Relaxed point defects in CoNiW4B4 (Pmmm)

Each is one defect in a periodic cell, named by the atoms that it adds and removes. Nearby atoms may have rearranged, and its site needn't be the most stable one. Unless it was free, the lattice is the bulk crystal's, which may come from another functional.

One interstitial H atom (B8Co2HNi2W8), relaxed in r2SCAN with the lattice free:
21
Lattice="0.026 9.1101 0 0.039 13.6651 3.1897 7.1407 13.6852 0" pbc="T T T"
W 2.237 18.246 1.535
B 0.059 10.439 1.591
W 2.224 13.691 1.645
B 0.072 14.994 1.589
Ni 3.627 15.963 1.594
W 5.08 18.238 1.591
Ni 3.64 20.518 1.586
B 7.162 21.446 1.573
W 5.093 22.793 1.589
B 7.175 26.001 1.607
H 1.515 17.783 3.185
W 1.506 20.51 3.185
B 3.681 21.855 3.185
Co 0.101 22.77 3.185
B 3.695 23.725 3.185
W 1.512 25.015 3.185
W 5.789 25.068 3.185
B 3.72 26.421 3.185
B 3.675 28.276 3.185
W 5.805 29.619 3.185
Co 7.19 31.907 3.185
